Relaxed structures from a DFT study of Be on In's site at the In core of the 90° Shockley partial in InP (F-43m)

They can include metastable forms and reference structures, such as a clean host or a free molecule. Learned potentials proposed many of the starting structures, and made any amorphous part.

The defect in the dipole's cell (BeIn287P288, charge +2, net moment 1 μB), relaxed in r2SCAN:
576
Lattice="20.4103 -20.5032 0.021 22.9027 20.5032 -0.0398 0 0 16.707" pbc="T T T"
P 11.42 -10.678 0.014
P 25.885 -10.664 0.005
In 28.296 -9.848 0.024
P 21.138 -7.264 0.009
P 28.311 -7.289 0.017
In 16.332 -6.396 0.003
In 23.549 -6.401 0.007
In 30.704 -6.435 0.032
P 30.783 -3.869 0.014
P 37.698 -3.927 -0.004
P 16.468 -3.837 0.006
P 23.691 -3.84 0.005
In 18.92 -2.986 0.011
In 26.099 -2.966 -0.003
P 19.296 -0.445 0.025
In 21.72 0.437 -0.005
P 36.888 2.935 -0.014
P 22.047 2.983 0.001
P 14.956 3.134 0.036
In 10.308 3.949 0.043
In 17.346 3.913 0.022
In 24.472 3.856 -0.008
P 24.591 6.411 -0.004
P 31.884 6.352 0.034
P 17.434 6.451 0.017
In 34.309 7.239 -0.014
In 12.663 7.273 -0.01
In 19.829 7.283 0.003
In 27.014 7.254 -0.002
P 12.652 9.808 -0.006
P 19.839 9.833 0.008
P 27.052 9.817 -0.011
In 15.046 10.637 0.039
In 22.235 10.688 -0.01
In 29.471 10.667 0
P 22.183 13.247 -0.019
P 29.443 13.236 -0.026
In 17.396 14.029 -0.004
In 24.585 14.093 -0.03
In 31.865 3.772 0.109
P 15.01 13.183 0.091
In 33.187 -3.09 0.29
In 14.485 0.633 0.253
P 33.937 -0.617 0.899
In 11.971 0.802 1.51
P 36.012 -0.631 1.736
In 12.667 -6.291 2.045
P 12.733 -3.692 1.969
P 30.043 -0.501 2.008
In 25.367 0.44 1.998
In 40.865 0.446 2.023
In 23.23 17.509 2.036
P 22.874 20.06 2.017
P 17.643 -17.508 2.078
In 20.052 -16.647 2.08
P 19.923 -14.095 2.085
P 27.111 -14.065 2.078
In 15.033 -13.269 2.091
In 22.327 -13.239 2.084
P 15.038 -10.687 2.09
P 22.291 -10.685 2.088
P 29.466 -10.732 2.107
In 31.859 -9.903 2.103
In 10.216 -9.785 2.106
In 17.466 -9.826 2.094
In 24.691 -9.823 2.091
P 31.846 -7.367 2.101
P 17.516 -7.257 2.103
P 24.723 -7.269 2.092
P 10.235 -7.193 2.088
In 19.945 -6.407 2.098
In 27.125 -6.429 2.092
P 27.226 -3.87 2.082
P 5.212 -3.842 2.086
P 20.091 -3.846 2.107
In 36.516 -3.145 2.1
In 7.638 -2.997 2.116
In 22.519 -2.972 2.09
In 29.621 -3.043 2.097
In 15.269 -2.941 2.078
P 7.146 -0.444 2.097
P 22.917 -0.43 2.069
In 4.688 0.442 2.056
In 18.203 0.432 2.145
P 4.461 2.992 2.075
P 18.475 2.982 2.102
P 25.695 2.986 2.067
In 35.548 3.714 2.074
In 20.878 3.849 2.095
In 28.154 3.815 2.073
In 6.84 3.903 2.075
In 13.709 3.986 2.091
P 35.512 6.312 2.062
P 20.995 6.405 2.092
P 28.238 6.384 2.08
P 13.84 6.506 2.098
In 9.122 7.219 2.12
In 30.674 7.225 2.127
In 16.246 7.277 2.106
In 23.398 7.27 2.087
P 16.246 9.818 2.122
P 23.432 9.83 2.081
P 30.705 9.81 2.089
In 18.637 10.666 2.098
In 25.842 10.681 2.076
P 18.588 13.218 2.094
P 25.806 13.245 2.062
In 20.974 14.085 2.073
In 28.219 14.094 2.063
P 20.845 16.643 2.05
In 34.225 -6.541 2.228
P 15.799 -0.436 2.174
P 33.035 2.879 2.247
P 11.309 3.177 2.235
P 34.167 -4.002 2.413
In 32.349 0.411 2.648
P 12.027 -0.341 3.929
P 39.579 -0.44 4.041
In 28.818 0.422 4.041
In 37.093 0.425 3.983
In 11.589 -2.879 4.12
P 3.56 -0.458 4.146
P 26.429 -0.444 4.137
In 1.144 0.435 4.137
In 7.928 0.779 4.129
P 14.879 2.993 4.139
P 36.862 2.969 4.142
P 8.228 3.244 4.131
In 39.301 3.839 4.12
Be 10.332 3.951 4.092
P 10.273 6.169 4.13
P 29.5 13.293 4.147
In 24.577 14.083 4.15
P 24.444 16.642 4.129
In 19.639 17.521 4.126
P 21.253 -17.519 4.167
In 23.644 -16.65 4.166
P 16.283 -14.104 4.173
P 23.518 -14.103 4.172
In 18.703 -13.247 4.172
In 25.91 -13.243 4.168
P 11.422 -10.689 4.188
P 18.68 -10.687 4.176
P 25.862 -10.697 4.176
In 28.264 -9.877 4.176
In 13.834 -9.776 4.169
In 21.094 -9.832 4.177
P 21.14 -7.273 4.181
P 28.252 -7.338 4.181
P 13.862 -7.186 4.153
In 30.662 -6.593 4.192
In 16.315 -6.372 4.19
In 23.547 -6.407 4.179
In 9.023 -6.299 4.178
P 30.64 -4.071 4.169
P 23.682 -3.851 4.176
P 37.706 -3.91 4.201
P 16.426 -3.806 4.203
P 9.054 -3.685 4.166
In 3.941 -3.007 4.166
In 18.897 -2.971 4.191
In 26.089 -2.992 4.168
In 14.573 0.442 4.216
In 21.76 0.434 4.187
P 29.35 2.941 4.184
P 22.067 2.983 4.175
In 17.287 3.835 4.18
In 24.49 3.849 4.16
P 31.879 6.344 4.239
P 17.4 6.391 4.19
P 24.608 6.411 4.167
In 12.578 7.233 4.175
In 19.799 7.247 4.179
In 34.31 7.224 4.157
In 27.028 7.267 4.165
P 12.621 9.782 4.183
P 19.827 9.803 4.18
P 27.074 9.838 4.161
In 15.028 10.592 4.217
In 22.223 10.671 4.17
In 29.496 10.707 4.169
P 22.177 13.231 4.16
In 17.387 14.034 4.188
P 19.317 -0.435 4.252
In 31.847 3.763 4.329
P 15.02 13.136 4.267
In 32.925 -3.126 4.491
P 32.246 -0.636 5.128
P 30.167 -0.634 5.951
In 11.329 0.789 6.049
P 11.305 3.274 5.988
P 36.127 -0.503 6.128
In 40.826 0.435 6.133
In 9.126 7.223 6.147
P 29.468 -10.726 6.246
P 5.225 -3.836 6.244
In 29.582 -3.129 6.243
In 7.647 -2.972 6.217
P 7.172 -0.414 6.211
In 4.711 0.446 6.221
P 4.471 2.995 6.208
In 28.119 3.846 6.246
In 6.847 3.91 6.19
In 13.774 3.915 6.223
P 35.561 6.4 6.247
P 13.833 6.452 6.247
In 25.847 10.678 6.249
P 25.812 13.244 6.235
In 20.974 14.092 6.243
In 28.226 14.098 6.231
P 20.841 16.652 6.218
In 23.227 17.517 6.214
P 22.864 20.068 6.172
P 17.62 -17.516 6.251
In 20.037 -16.657 6.254
P 19.912 -14.102 6.263
P 27.115 -14.059 6.255
In 15.075 -13.224 6.263
In 22.319 -13.247 6.261
P 15.054 -10.655 6.255
P 22.282 -10.692 6.268
In 31.855 -9.877 6.287
In 10.217 -9.79 6.276
In 17.482 -9.817 6.264
In 24.682 -9.832 6.262
P 17.529 -7.255 6.264
P 24.709 -7.279 6.27
P 31.846 -7.339 6.302
P 10.232 -7.197 6.27
In 27.113 -6.456 6.271
In 19.956 -6.406 6.269
In 12.67 -6.319 6.261
P 27.189 -3.902 6.269
P 20.099 -3.849 6.269
P 12.738 -3.722 6.263
In 36.509 -3.051 6.272
In 22.525 -2.98 6.267
In 15.245 -2.916 6.309
P 22.921 -0.438 6.275
In 18.067 0.439 6.316
In 25.336 0.454 6.254
P 18.46 2.977 6.267
P 25.676 2.997 6.26
In 20.875 3.839 6.259
In 35.644 3.839 6.272
P 20.994 6.399 6.264
P 28.228 6.406 6.262
In 16.234 7.261 6.277
In 23.4 7.263 6.254
In 30.66 7.251 6.303
P 16.242 9.804 6.302
P 23.436 9.826 6.255
P 30.7 9.828 6.264
In 18.636 10.652 6.266
P 18.596 13.202 6.265
In 34.237 -6.531 6.368
P 15.577 -0.367 6.417
P 33.222 2.938 6.427
P 34.193 -3.987 6.485
In 33.845 0.461 6.816
P 10.569 -0.45 8.112
In 29.115 0.431 8.194
In 37.366 0.403 8.16
In 10.32 3.973 8.239
P 21.27 -17.517 8.33
In 23.669 -16.653 8.322
P 23.534 -14.101 8.342
In 25.918 -13.209 8.333
P 25.886 -10.663 8.347
In 28.296 -9.845 8.33
P 13.89 -7.226 8.334
P 37.699 -3.925 8.349
P 8.87 -3.813 8.343
In 3.976 -2.991 8.34
In 11.303 -2.952 8.267
In 26.099 -2.966 8.35
P 39.757 -0.453 8.265
P 3.613 -0.437 8.336
P 26.624 -0.436 8.268
In 1.156 0.434 8.306
In 21.726 0.438 8.342
P 36.889 2.935 8.339
P 7.964 3.039 8.307
P 29.385 2.971 8.313
P 14.962 3.118 8.325
In 24.474 3.858 8.347
In 39.303 3.853 8.314
P 24.593 6.414 8.35
P 10.261 6.496 8.306
In 34.308 7.239 8.341
In 12.668 7.282 8.338
P 12.654 9.816 8.346
P 27.053 9.822 8.343
In 22.238 10.692 8.342
P 29.446 13.243 8.328
P 22.189 13.252 8.333
In 17.397 14.031 8.349
In 24.592 14.101 8.324
P 24.47 16.663 8.3
In 19.645 17.494 8.314
P 16.287 -14.091 8.355
In 18.706 -13.237 8.354
P 11.42 -10.678 8.37
P 18.678 -10.676 8.358
In 13.843 -9.803 8.352
In 21.094 -9.823 8.357
P 21.137 -7.263 8.364
P 28.31 -7.286 8.353
In 8.956 -6.385 8.357
In 16.334 -6.397 8.356
In 23.548 -6.401 8.36
In 30.704 -6.433 8.378
P 30.783 -3.867 8.365
P 16.473 -3.838 8.357
P 23.689 -3.84 8.359
In 18.925 -2.985 8.363
P 19.304 -0.445 8.363
In 8.211 0.507 8.355
P 22.05 2.985 8.353
In 17.351 3.91 8.351
P 17.436 6.448 8.365
P 31.883 6.352 8.388
In 19.831 7.283 8.354
In 27.015 7.257 8.352
P 19.842 9.834 8.358
In 15.05 10.641 8.391
In 29.473 10.672 8.353
P 15.011 13.186 8.445
In 31.865 3.771 8.463
In 33.186 -3.089 8.641
In 14.543 0.609 8.587
P 33.936 -0.615 9.251
In 12.052 0.656 9.867
P 36.011 -0.627 10.088
P 12.748 -3.712 10.312
P 11.429 3.091 10.344
P 17.652 -17.504 10.426
In 20.064 -16.647 10.423
P 19.928 -14.095 10.434
P 27.098 -14.053 10.424
In 15.034 -13.268 10.446
In 22.332 -13.241 10.43
P 15.039 -10.686 10.446
P 22.295 -10.686 10.438
P 29.455 -10.664 10.439
In 31.866 -9.884 10.448
In 17.467 -9.824 10.449
In 24.695 -9.824 10.438
P 24.725 -7.271 10.443
P 10.234 -7.188 10.443
In 27.127 -6.433 10.436
In 12.672 -6.306 10.394
P 27.226 -3.873 10.433
P 5.229 -3.828 10.441
In 22.519 -2.971 10.445
In 29.621 -3.043 10.449
In 15.281 -2.938 10.431
P 30.042 -0.501 10.361
P 22.914 -0.428 10.423
In 4.782 0.444 10.44
In 25.365 0.438 10.353
In 40.875 0.451 10.367
P 4.418 2.983 10.408
P 18.473 2.988 10.445
P 25.693 2.985 10.423
In 35.55 3.715 10.428
In 28.153 3.815 10.428
In 6.77 3.915 10.375
In 20.878 3.853 10.444
In 13.799 3.981 10.405
P 35.513 6.313 10.416
P 20.997 6.409 10.445
P 28.238 6.384 10.434
P 13.849 6.503 10.445
In 9.074 7.308 10.392
In 23.4 7.274 10.44
P 23.435 9.835 10.434
P 30.705 9.812 10.442
In 18.644 10.67 10.449
In 25.845 10.688 10.43
P 18.593 13.222 10.447
P 25.813 13.253 10.416
In 20.979 14.089 10.425
In 28.227 14.108 10.419
P 20.851 16.647 10.402
In 23.236 17.513 10.387
P 22.886 20.064 10.355
In 10.215 -9.781 10.46
P 17.515 -7.254 10.46
P 31.848 -7.35 10.452
In 19.945 -6.405 10.454
P 20.09 -3.842 10.464
In 36.518 -3.139 10.452
In 7.648 -2.95 10.465
P 7.248 -0.397 10.517
P 15.848 -0.438 10.523
In 18.239 0.436 10.492
In 30.673 7.226 10.48
In 16.257 7.282 10.456
P 16.252 9.823 10.474
In 34.229 -6.532 10.579
P 33.036 2.879 10.601
P 34.169 -3.994 10.765
In 32.348 0.412 11.001
P 12.187 -0.399 12.254
In 37.096 0.428 12.333
P 39.585 -0.433 12.385
In 28.817 0.42 12.395
P 21.247 -17.517 12.519
In 23.637 -16.647 12.519
P 16.287 -14.102 12.526
P 23.517 -14.1 12.525
In 18.708 -13.247 12.524
In 25.905 -13.237 12.524
P 11.422 -10.687 12.541
P 18.684 -10.687 12.53
P 25.861 -10.693 12.531
In 28.255 -9.86 12.532
In 13.835 -9.774 12.525
In 21.099 -9.833 12.53
P 21.142 -7.274 12.535
P 28.251 -7.324 12.536
P 13.86 -7.183 12.513
In 30.664 -6.588 12.546
In 16.313 -6.367 12.546
In 23.551 -6.409 12.532
In 9.023 -6.281 12.534
P 30.641 -4.066 12.523
P 23.683 -3.852 12.531
P 9.05 -3.667 12.526
In 3.943 -3.003 12.518
In 18.895 -2.965 12.548
In 26.092 -2.999 12.523
In 11.6 -2.907 12.461
P 3.56 -0.455 12.48
P 26.428 -0.448 12.491
In 1.147 0.438 12.478
In 21.761 0.436 12.546
P 29.35 2.94 12.538
P 14.896 2.991 12.49
P 22.059 2.986 12.53
P 36.867 2.972 12.494
P 7.928 3.131 12.491
In 17.301 3.841 12.534
In 24.485 3.849 12.514
In 39.309 3.84 12.471
In 10.313 3.986 12.466
P 17.404 6.396 12.544
P 24.607 6.412 12.521
P 10.269 6.51 12.484
In 34.31 7.226 12.511
In 12.669 7.316 12.533
In 19.803 7.252 12.533
In 27.028 7.268 12.518
P 12.648 9.847 12.535
P 19.829 9.807 12.533
P 27.075 9.839 12.514
In 22.225 10.674 12.523
In 29.497 10.71 12.522
P 22.178 13.233 12.513
P 29.503 13.296 12.501
In 17.4 14.05 12.541
In 24.578 14.086 12.502
P 24.446 16.645 12.481
In 19.646 17.529 12.477
P 37.712 -3.898 12.553
P 16.423 -3.799 12.565
P 19.319 -0.429 12.617
In 14.647 0.434 12.589
In 8.285 0.626 12.632
P 31.879 6.344 12.592
In 15.059 10.628 12.57
P 15.032 13.164 12.621
In 31.847 3.763 12.683
In 32.926 -3.121 12.844
P 32.246 -0.634 13.482
In 10.977 0.658 14.195
P 30.167 -0.634 14.306
P 36.131 -0.499 14.48
In 40.822 0.436 14.482
P 22.856 20.069 14.511
P 17.622 -17.514 14.607
In 20.04 -16.657 14.612
P 19.914 -14.102 14.618
P 27.098 -14.056 14.621
In 15.077 -13.223 14.616
In 22.321 -13.249 14.619
P 15.054 -10.652 14.611
P 22.286 -10.693 14.623
P 29.457 -10.669 14.622
In 10.216 -9.787 14.628
In 17.483 -9.816 14.617
In 24.686 -9.833 14.623
P 17.529 -7.254 14.618
P 24.711 -7.281 14.626
P 10.231 -7.194 14.622
In 27.116 -6.461 14.636
In 19.956 -6.405 14.622
In 12.665 -6.307 14.622
P 5.209 -3.854 14.598
P 27.191 -3.906 14.626
P 20.097 -3.848 14.624
P 12.726 -3.711 14.632
In 29.583 -3.13 14.599
In 7.625 -2.973 14.591
In 22.524 -2.98 14.621
In 36.511 -3.047 14.625
P 7.06 -0.454 14.591
P 22.918 -0.438 14.634
In 4.663 0.447 14.575
In 25.335 0.451 14.608
P 4.411 2.992 14.588
P 18.448 2.982 14.634
P 25.673 2.995 14.612
P 11.415 3.114 14.592
In 20.866 3.839 14.617
In 28.118 3.845 14.599
In 35.647 3.839 14.624
In 6.773 3.911 14.613
In 13.839 3.891 14.606
P 13.836 6.436 14.606
P 20.992 6.398 14.62
P 28.227 6.405 14.614
P 35.563 6.4 14.6
In 9.078 7.297 14.59
In 16.236 7.261 14.635
In 23.398 7.26 14.608
P 23.432 9.822 14.609
P 30.7 9.827 14.617
In 18.639 10.652 14.622
In 25.843 10.672 14.602
P 18.596 13.202 14.619
P 25.804 13.236 14.589
In 20.974 14.092 14.597
In 28.217 14.086 14.584
P 20.839 16.652 14.57
In 23.225 17.517 14.565
In 31.861 -9.864 14.651
P 31.848 -7.327 14.658
In 34.24 -6.522 14.725
In 15.235 -2.906 14.671
In 18.067 0.441 14.686
In 30.66 7.251 14.656
P 16.244 9.805 14.657
P 34.194 -3.98 14.839
P 15.58 -0.359 14.812
P 33.225 2.938 14.78
In 33.847 0.461 15.17
P 10.544 -0.425 16.472
In 29.117 0.431 16.548
In 37.367 0.402 16.516
In 11.283 -2.912 16.636
P 39.759 -0.453 16.619
P 26.626 -0.436 16.621
P 21.259 -17.517 16.7
In 23.657 -16.65 16.714
P 16.286 -14.092 16.708
P 23.53 -14.098 16.706
In 18.706 -13.238 16.708
In 25.915 -13.21 16.71
P 18.679 -10.677 16.71
In 13.841 -9.797 16.706
In 21.094 -9.824 16.71
P 13.886 -7.218 16.692
In 8.954 -6.391 16.71
P 8.866 -3.823 16.7
In 3.962 -3.002 16.69
P 3.548 -0.454 16.677
In 1.111 0.432 16.663
In 8.168 0.466 16.674
P 7.953 3.01 16.674
P 29.385 2.972 16.665
In 39.302 3.852 16.669
P 10.259 6.477 16.674
P 24.457 16.654 16.655
In 19.643 17.493 16.667
